Relaxed structures from a DFT study of interstitial Ti at the Lomer edge dislocation in Si (Fd-3m)

They can include metastable forms and reference structures, such as a clean host or a free molecule. Learned potentials proposed many of the starting structures, and made any amorphous part.

The defect in the dipole's cell (Si560Ti, charge +1, net moment 1 μB), relaxed in r2SCAN:
561
Lattice="19.118 -19.3038 -1.9265 19.1181 19.3038 1.9234 0 0 15.3992" pbc="T T T"
Si 19.232 -17.201 0.029
Si 17.418 -15.802 0.017
Si 21.243 -15.837 0.005
Si 15.891 -11.676 -0.001
Si 19.627 -11.729 0
Si 23.465 -11.726 -0.001
Si 12.125 -11.557 -0.002
Si 25.443 -10.367 -0.002
Si 10.193 -10.292 -0.001
Si 14.046 -10.29 -0.002
Si 17.779 -10.314 -0.001
Si 21.548 -10.337 -0.002
Si 8.271 -6.472 -0.001
Si 12.11 -6.47 -0.001
Si 15.818 -6.307 -0.001
Si 19.518 -6.191 -0.002
Si 23.378 -6.166 -0.002
Si 27.312 -6.055 -0.003
Si 31.225 -6.049 -0.003
Si 10.19 -5.235 -0.001
Si 6.489 -5.021 -0.001
Si 13.892 -5.02 -0.001
Si 17.568 -4.811 -0.002
Si 21.38 -4.802 -0.002
Si 33.296 -4.781 -0.002
Si 25.264 -4.739 -0.003
Si 29.261 -4.6 -0.003
Ti 33.693 -1.774 -0.003
Si 9.005 -1.243 -0.001
Si 11.384 -1.243 -0.001
Si 5.426 -0.762 0
Si 14.97 -0.76 -0.002
Si 1.574 -0.707 0
Si 18.839 -0.705 -0.002
Si 22.708 -0.662 -0.002
Si 31.55 -0.657 -0.003
Si 36.113 -0.592 -0.004
Si 26.649 -0.541 -0.003
Si 18.866 -18.572 1.931
Si 17.594 -14.46 1.939
Si 21.405 -14.476 1.932
Si 19.541 -13.088 1.931
Si 23.402 -13.123 1.926
Si 15.825 -12.987 1.925
Si 10.192 -9.012 1.924
Si 14.045 -9.007 1.924
Si 17.776 -8.979 1.924
Si 21.542 -8.95 1.924
Si 25.434 -8.936 1.925
Si 29.296 -8.93 1.924
Si 8.26 -7.746 1.924
Si 12.121 -7.744 1.924
Si 15.887 -7.619 1.924
Si 19.618 -7.557 1.923
Si 23.458 -7.565 1.924
Si 27.357 -7.491 1.928
Si 10.192 -3.99 1.924
Si 6.586 -3.721 1.924
Si 13.801 -3.719 1.924
Si 17.379 -3.455 1.923
Si 21.199 -3.433 1.923
Si 25.134 -3.343 1.923
Si 29.22 -3.174 1.941
Si 8.505 -2.474 1.924
Si 11.88 -2.475 1.925
Si 4.995 -2.092 1.925
Si 15.394 -2.093 1.923
Si 19.186 -2.048 1.923
Si 23.036 -2.015 1.923
Si 35.65 -1.964 1.898
Si 27.02 -1.894 1.925
Si 7.944 1.901 1.925
Si 12.445 1.899 1.924
Si 3.95 2.031 1.928
Si 16.444 2.026 1.923
Si 20.3 2.06 1.923
Si 24.097 2.106 1.923
Si 34.585 2.116 1.929
Si 27.607 2.501 1.934
Si 31.015 2.473 1.94
Si 10.194 3.116 1.924
Si 14.339 3.347 1.924
Si 6.051 3.351 1.925
Si 18.283 3.443 1.924
Si 22.109 3.467 1.923
Si 25.685 3.739 1.928
Si 32.946 3.708 1.912
Si 29.319 3.991 1.924
Si 8.251 7.486 1.924
Si 12.124 7.486 1.924
Si 16.032 7.575 1.924
Si 19.874 7.569 1.923
Si 23.608 7.629 1.923
Si 27.379 7.748 1.922
Si 10.187 8.927 1.924
Si 14.05 8.936 1.924
Si 17.949 8.962 1.924
Si 21.718 8.991 1.923
Si 25.454 9.012 1.922
Si 23.679 12.997 1.923
Si 16.107 13.14 1.924
Si 19.977 13.111 1.924
Si 18.11 14.495 1.924
Si 21.929 14.494 1.923
Si 33.357 -3.383 1.958
Si 31.392 -1.964 1.974
Si 17.389 -15.836 3.848
Si 12.127 -11.56 3.847
Si 10.194 -10.294 3.848
Si 14.045 -10.289 3.849
Si 17.778 -10.314 3.849
Si 8.272 -6.472 3.85
Si 12.11 -6.47 3.848
Si 15.819 -6.306 3.849
Si 19.519 -6.19 3.848
Si 23.381 -6.163 3.848
Si 31.247 -6.04 3.85
Si 10.19 -5.235 3.849
Si 6.49 -5.021 3.849
Si 13.892 -5.02 3.849
Si 17.569 -4.811 3.848
Si 21.382 -4.802 3.848
Si 9.002 -1.242 3.849
Si 11.382 -1.242 3.849
Si 14.97 -0.76 3.848
Si 18.839 -0.705 3.849
Si 22.709 -0.662 3.848
Si 31.935 -0.554 3.838
Si 35.916 -0.633 3.847
Si 12.837 0.549 3.849
Si 7.549 0.55 3.85
Si 16.777 0.673 3.848
Si 20.647 0.717 3.848
Si 24.515 0.772 3.849
Si 34.088 0.771 3.831
Si 28.105 1.248 3.846
Si 10.192 4.576 3.85
Si 14.214 4.745 3.849
Si 18.106 4.813 3.849
Si 21.922 4.823 3.848
Si 33.023 5.016 3.839
Si 29.313 5.241 3.847
Si 8.231 6.04 3.85
Si 12.152 6.039 3.849
Si 16.104 6.173 3.849
Si 19.969 6.202 3.848
Si 27.39 6.474 3.847
Si 31.238 6.468 3.844
Si 21.721 10.325 3.848
Si 25.455 10.296 3.847
Si 14.048 10.371 3.849
Si 17.952 10.354 3.848
Si 16.028 11.736 3.849
Si 19.876 11.747 3.849
Si 23.611 11.684 3.848
Si 22.127 15.85 3.848
Si 18.314 15.867 3.838
Si 19.206 -17.233 3.854
Si 21.222 -15.855 3.85
Si 15.888 -11.675 3.85
Si 19.628 -11.727 3.854
Si 23.466 -11.725 3.851
Si 25.443 -10.366 3.851
Si 21.549 -10.336 3.851
Si 27.319 -6.053 3.859
Si 33.325 -4.755 3.892
Si 25.27 -4.738 3.85
Si 29.271 -4.6 3.869
Si 5.415 -0.76 3.851
Si 1.547 -0.7 3.853
Si 26.647 -0.54 3.85
Si 3.61 0.676 3.851
Si 30.486 1.241 3.854
Si 6.171 4.748 3.851
Si 25.599 5.035 3.853
Si 23.671 6.32 3.85
Si 12.116 11.814 3.853
Si 20.321 17.262 3.851
Si 18.853 -18.582 5.773
Si 17.575 -14.481 5.773
Si 21.396 -14.485 5.773
Si 19.529 -13.102 5.773
Si 23.395 -13.129 5.772
Si 15.822 -12.99 5.773
Si 10.194 -9.014 5.774
Si 14.044 -9.005 5.773
Si 17.776 -8.978 5.773
Si 21.545 -8.945 5.773
Si 25.436 -8.935 5.776
Si 29.302 -8.925 5.773
Si 8.262 -7.748 5.774
Si 12.121 -7.743 5.774
Si 15.887 -7.618 5.774
Si 19.619 -7.556 5.773
Si 23.462 -7.563 5.774
Si 27.359 -7.491 5.78
Si 10.191 -3.99 5.774
Si 6.582 -3.72 5.774
Si 13.8 -3.719 5.774
Si 17.38 -3.455 5.773
Si 21.204 -3.431 5.773
Si 25.148 -3.338 5.773
Si 33.461 -3.317 5.784
Si 29.292 -3.11 5.773
Si 8.503 -2.474 5.774
Si 11.879 -2.475 5.774
Si 4.988 -2.094 5.775
Si 15.394 -2.093 5.773
Si 19.188 -2.048 5.773
Si 23.043 -2.015 5.773
Si 35.576 -2.007 5.766
Si 27.041 -1.891 5.773
Si 31.553 -1.891 5.773
Si 7.94 1.9 5.774
Si 12.444 1.899 5.774
Si 3.941 2.029 5.776
Si 16.444 2.026 5.773
Si 20.3 2.06 5.773
Si 24.095 2.105 5.774
Si 34.518 2.099 5.766
Si 27.616 2.483 5.773
Si 30.999 2.478 5.774
Si 10.192 3.115 5.774
Si 6.046 3.348 5.774
Si 14.339 3.347 5.774
Si 18.284 3.443 5.773
Si 22.108 3.467 5.774
Si 25.693 3.727 5.773
Si 32.922 3.722 5.769
Si 29.309 3.993 5.771
Si 8.252 7.486 5.775
Si 12.125 7.486 5.774
Si 16.032 7.575 5.774
Si 19.874 7.57 5.773
Si 23.607 7.631 5.775
Si 27.379 7.748 5.772
Si 10.187 8.927 5.776
Si 14.051 8.938 5.775
Si 17.949 8.963 5.774
Si 21.718 8.992 5.774
Si 25.454 9.012 5.773
Si 23.68 12.997 5.772
Si 16.116 13.141 5.769
Si 19.975 13.118 5.771
Si 18.112 14.509 5.773
Si 21.929 14.494 5.773
Si 19.205 -17.233 7.692
Si 21.222 -15.855 7.695
Si 17.389 -15.837 7.698
Si 15.888 -11.676 7.697
Si 19.628 -11.727 7.691
Si 23.464 -11.727 7.694
Si 12.127 -11.56 7.7
Si 25.441 -10.37 7.696
Si 10.194 -10.294 7.7
Si 14.045 -10.29 7.697
Si 17.778 -10.314 7.697
Si 21.549 -10.337 7.694
Si 8.272 -6.472 7.699
Si 12.11 -6.469 7.699
Si 15.819 -6.306 7.698
Si 19.521 -6.189 7.697
Si 23.386 -6.161 7.697
Si 27.336 -6.035 7.697
Si 31.264 -6.028 7.697
Si 10.19 -5.235 7.699
Si 6.489 -5.021 7.699
Si 13.892 -5.019 7.698
Si 17.57 -4.811 7.698
Si 21.384 -4.801 7.697
Si 25.276 -4.736 7.697
Si 33.331 -4.736 7.697
Si 29.297 -4.571 7.697
Si 9.001 -1.242 7.698
Si 11.382 -1.241 7.699
Si 5.412 -0.761 7.699
Si 14.97 -0.761 7.698
Si 1.542 -0.701 7.699
Si 18.84 -0.705 7.698
Si 22.711 -0.662 7.698
Si 35.905 -0.653 7.696
Si 26.652 -0.539 7.697
Si 31.955 -0.537 7.697
Si 7.546 0.549 7.699
Si 12.837 0.549 7.698
Si 3.606 0.674 7.699
Si 16.777 0.673 7.698
Si 20.648 0.717 7.698
Si 24.518 0.771 7.698
Si 34.093 0.772 7.696
Si 28.112 1.248 7.697
Si 30.495 1.248 7.697
Si 10.191 4.576 7.699
Si 6.168 4.746 7.699
Si 14.214 4.745 7.699
Si 18.106 4.814 7.698
Si 21.921 4.824 7.698
Si 25.602 5.029 7.697
Si 33.015 5.022 7.697
Si 29.31 5.238 7.697
Si 8.23 6.038 7.699
Si 12.152 6.039 7.699
Si 16.105 6.173 7.699
Si 19.969 6.203 7.698
Si 23.674 6.316 7.698
Si 27.389 6.473 7.697
Si 31.231 6.471 7.697
Si 21.718 10.329 7.697
Si 25.455 10.296 7.697
Si 14.052 10.374 7.699
Si 17.952 10.356 7.697
Si 16.03 11.74 7.7
Si 23.611 11.685 7.697
Si 12.123 11.82 7.704
Si 19.874 11.752 7.698
Si 22.119 15.849 7.698
Si 18.294 15.878 7.699
Si 20.312 17.258 7.699
Si 18.866 -18.573 9.615
Si 17.593 -14.461 9.607
Si 21.404 -14.477 9.613
Si 19.541 -13.088 9.615
Si 23.401 -13.125 9.618
Si 15.825 -12.987 9.622
Si 10.192 -9.012 9.623
Si 14.045 -9.007 9.623
Si 17.776 -8.979 9.622
Si 21.543 -8.949 9.62
Si 25.435 -8.937 9.617
Si 29.301 -8.926 9.62
Si 8.26 -7.746 9.624
Si 12.121 -7.744 9.623
Si 15.887 -7.619 9.623
Si 19.619 -7.557 9.622
Si 23.46 -7.565 9.62
Si 27.358 -7.492 9.614
Si 10.19 -3.99 9.623
Si 6.582 -3.72 9.623
Si 13.8 -3.719 9.623
Si 17.38 -3.455 9.622
Si 21.204 -3.431 9.622
Si 25.148 -3.338 9.621
Si 33.461 -3.317 9.61
Si 29.292 -3.11 9.62
Si 8.503 -2.474 9.623
Si 11.879 -2.475 9.624
Si 4.988 -2.094 9.624
Si 15.394 -2.093 9.623
Si 19.188 -2.048 9.623
Si 23.043 -2.015 9.622
Si 35.576 -2.007 9.627
Si 27.041 -1.891 9.621
Si 31.553 -1.891 9.62
Si 7.94 1.9 9.623
Si 12.444 1.899 9.623
Si 3.941 2.029 9.623
Si 16.444 2.026 9.623
Si 20.3 2.06 9.622
Si 24.095 2.105 9.622
Si 34.518 2.098 9.627
Si 27.616 2.483 9.621
Si 30.999 2.478 9.621
Si 10.193 3.115 9.623
Si 6.046 3.348 9.623
Si 14.339 3.347 9.623
Si 18.284 3.443 9.623
Si 22.108 3.467 9.623
Si 25.693 3.727 9.622
Si 32.922 3.722 9.624
Si 29.309 3.993 9.623
Si 8.252 7.486 9.623
Si 12.126 7.487 9.623
Si 16.033 7.576 9.623
Si 19.873 7.571 9.623
Si 23.606 7.632 9.62
Si 27.379 7.748 9.622
Si 10.189 8.928 9.623
Si 14.052 8.938 9.623
Si 17.949 8.965 9.623
Si 21.717 8.994 9.622
Si 25.454 9.012 9.623
Si 23.679 12.997 9.622
Si 16.108 13.146 9.624
Si 19.974 13.117 9.623
Si 18.11 14.506 9.623
Si 21.928 14.493 9.623
Si 19.231 -17.202 11.517
Si 17.418 -15.802 11.529
Si 21.243 -15.838 11.54
Si 15.891 -11.676 11.547
Si 19.627 -11.729 11.545
Si 23.465 -11.726 11.545
Si 12.125 -11.557 11.548
Si 25.443 -10.367 11.544
Si 10.193 -10.292 11.548
Si 14.046 -10.29 11.548
Si 17.779 -10.314 11.547
Si 21.548 -10.337 11.546
Si 8.271 -6.471 11.549
Si 12.11 -6.47 11.548
Si 15.819 -6.307 11.548
Si 19.519 -6.191 11.547
Si 23.381 -6.165 11.545
Si 27.318 -6.054 11.535
Si 31.247 -6.04 11.544
Si 10.19 -5.235 11.548
Si 6.489 -5.021 11.548
Si 13.892 -5.02 11.548
Si 17.569 -4.811 11.547
Si 21.382 -4.802 11.546
Si 33.325 -4.755 11.502
Si 25.269 -4.739 11.543
Si 29.27 -4.601 11.525
Si 9.002 -1.242 11.548
Si 11.382 -1.242 11.549
Si 5.415 -0.761 11.548
Si 14.97 -0.761 11.548
Si 1.547 -0.701 11.546
Si 18.839 -0.705 11.548
Si 22.709 -0.662 11.547
Si 35.916 -0.633 11.546
Si 26.647 -0.54 11.544
Si 7.548 0.55 11.548
Si 12.837 0.549 11.548
Si 3.61 0.676 11.548
Si 16.777 0.673 11.548
Si 20.647 0.717 11.547
Si 24.515 0.772 11.547
Si 28.105 1.248 11.547
Si 30.486 1.241 11.541
Si 10.192 4.576 11.548
Si 6.171 4.747 11.546
Si 14.214 4.745 11.548
Si 18.106 4.814 11.548
Si 21.921 4.824 11.547
Si 25.598 5.035 11.542
Si 29.313 5.241 11.547
Si 8.232 6.039 11.547
Si 12.153 6.039 11.548
Si 16.105 6.173 11.548
Si 19.969 6.203 11.548
Si 23.671 6.321 11.544
Si 27.389 6.474 11.548
Si 31.238 6.468 11.55
Si 21.719 10.328 11.548
Si 25.454 10.296 11.548
Si 14.051 10.374 11.548
Si 17.952 10.356 11.55
Si 16.03 11.74 11.547
Si 23.611 11.685 11.547
Si 12.122 11.82 11.543
Si 19.875 11.751 11.549
Si 22.119 15.849 11.547
Si 18.293 15.878 11.548
Si 20.312 17.258 11.547
Si 31.935 -0.554 11.555
Si 34.088 0.771 11.562
Si 33.023 5.016 11.554
Si 33.356 -3.383 13.436
Si 31.391 -1.964 13.42
Si 18.966 -18.497 13.473
Si 17.59 -14.47 13.472
Si 21.402 -14.478 13.472
Si 19.536 -13.091 13.472
Si 23.401 -13.124 13.472
Si 15.827 -12.988 13.473
Si 10.192 -9.011 13.473
Si 14.045 -9.007 13.473
Si 17.776 -8.979 13.473
Si 21.543 -8.949 13.471
Si 25.434 -8.937 13.47
Si 29.296 -8.93 13.47
Si 8.26 -7.746 13.474
Si 12.121 -7.744 13.473
Si 15.887 -7.619 13.473
Si 19.619 -7.557 13.472
Si 23.459 -7.565 13.471
Si 27.357 -7.491 13.466
Si 10.192 -3.99 13.473
Si 6.585 -3.721 13.473
Si 13.801 -3.719 13.473
Si 17.379 -3.456 13.472
Si 21.199 -3.433 13.472
Si 25.134 -3.344 13.471
Si 29.22 -3.175 13.452
Si 8.505 -2.474 13.473
Si 11.88 -2.475 13.473
Si 4.994 -2.092 13.474
Si 15.394 -2.093 13.472
Si 19.186 -2.048 13.472
Si 23.036 -2.016 13.472
Si 35.649 -1.964 13.495
Si 27.02 -1.894 13.468
Si 7.944 1.9 13.472
Si 12.445 1.899 13.473
Si 3.95 2.03 13.47
Si 16.444 2.026 13.473
Si 20.3 2.06 13.472
Si 24.097 2.106 13.472
Si 34.584 2.115 13.465
Si 27.607 2.501 13.459
Si 31.015 2.473 13.454
Si 10.194 3.116 13.473
Si 14.339 3.347 13.473
Si 6.051 3.351 13.472
Si 18.284 3.443 13.473
Si 22.109 3.467 13.473
Si 25.685 3.739 13.466
Si 32.946 3.708 13.481
Si 29.319 3.991 13.47
Si 8.251 7.485 13.472
Si 12.125 7.486 13.473
Si 16.032 7.575 13.473
Si 19.874 7.57 13.473
Si 23.607 7.63 13.472
Si 27.379 7.748 13.473
Si 10.187 8.927 13.471
Si 14.051 8.937 13.472
Si 17.949 8.963 13.473
Si 21.718 8.991 13.472
Si 25.454 9.012 13.473
Si 23.679 12.997 13.472
Si 16.116 13.141 13.478
Si 19.975 13.117 13.475
Si 18.112 14.509 13.473
Si 21.929 14.494 13.473
Si 12.837 0.549 15.398
Si 7.555 0.552 15.398
Si 3.627 0.681 15.399
Si 16.777 0.674 15.398
Si 20.646 0.717 15.397
Si 24.516 0.771 15.397
Si 34.244 0.823 15.397
Si 28.064 1.283 15.396
Si 30.432 1.315 15.397
Si 10.192 4.576 15.398
Si 6.17 4.747 15.398
Si 14.214 4.744 15.398
Si 18.106 4.813 15.398
Si 21.922 4.823 15.398
Si 25.601 5.032 15.397
Si 33.019 5.023 15.396
Si 29.314 5.236 15.397
Si 8.231 6.04 15.398
Si 12.152 6.039 15.398
Si 16.104 6.173 15.398
Si 19.969 6.202 15.398
Si 23.673 6.318 15.397
Si 27.391 6.471 15.397
Si 31.234 6.472 15.396
Si 21.721 10.325 15.397
Si 25.454 10.296 15.397
Si 14.048 10.371 15.398
Si 17.952 10.354 15.399
Si 16.028 11.736 15.398
Si 19.876 11.747 15.397
Si 23.611 11.685 15.397
Si 12.116 11.814 15.393
Si 22.127 15.85 15.398
Si 18.314 15.867 15.408
Si 20.321 17.262 15.394
